Relaxed point defects in BiSbSe3 (R3m)

Each is one defect in a periodic cell, named by the atoms that it adds and removes. Nearby atoms may have rearranged, and its site needn't be the most stable one. Unless it was free, the lattice is the bulk crystal's, which may come from another functional.

One Sb vacancy (Bi12Sb11Se36), relaxed in r2SCAN+rVV10:
59
Lattice="-12.2596 0 0 -2.0433 -8.2578 -9.7374 -10.2163 -22.414 -9.7374" pbc="T T T"
Bi -20.428 -28.355 -17.569
Bi -16.366 -28.295 -17.479
Bi -12.246 -28.319 -17.487
Se -16.332 -25.954 -15.855
Se -20.45 -25.947 -15.863
Se -12.262 -25.948 -15.876
Se -20.502 -23.553 -13.079
Se -12.256 -23.594 -13.082
Se -16.257 -23.544 -13.081
Se -18.39 -20.151 -13.098
Se -14.286 -20.028 -13.077
Se -10.229 -20.035 -13.091
Se -8.146 -16.562 -13.067
Se -12.267 -16.54 -13.069
Se -16.351 -16.508 -13.034
Sb -20.419 -21.36 -11.636
Sb -16.347 -21.351 -11.624
Sb -12.258 -21.227 -11.583
Sb -14.298 -17.696 -11.559
Sb -10.205 -17.706 -11.591
Sb -12.148 -14.078 -11.611
Sb -8.273 -14.058 -11.614
Sb -18.395 -17.708 -11.535
Sb -16.34 -14.137 -11.465
Se -16.335 -18.859 -9.668
Se -12.259 -18.891 -9.715
Se -8.18 -18.845 -9.676
Se -18.338 -15.374 -9.722
Se -14.348 -15.337 -9.695
Se -10.219 -15.338 -9.712
Se -16.349 -11.817 -9.673
Se -12.3 -11.784 -9.727
Se -8.15 -11.806 -9.746
Se -10.224 -8.231 -9.701
Se -6.114 -8.246 -9.706
Se -2.064 -8.242 -9.693
Bi -10.214 -12.97 -7.815
Bi -14.286 -12.948 -7.822
Bi -6.175 -12.945 -7.804
Bi -12.254 -9.444 -7.809
Bi -8.193 -9.439 -7.827
Bi -16.364 -16.483 -7.701
Bi -12.266 -16.497 -7.711
Bi -8.153 -16.524 -7.695
Bi -4.088 -9.449 -7.724
Se -16.36 -14.133 -6.157
Se -12.221 -14.14 -6.183
Se -8.226 -14.117 -6.172
Se -14.29 -10.616 -6.167
Se -10.22 -10.608 -6.204
Se -6.16 -10.621 -6.173
Se -12.257 -7.094 -6.178
Se -8.178 -7.124 -6.193
Se -4.084 -7.082 -6.15
Se -8.168 -4.797 -3.333
Se -4.14 -4.654 -3.347
Se -12.189 -4.645 -3.344
Sb -12.154 -2.316 -1.898
Sb -4.173 -2.307 -1.906
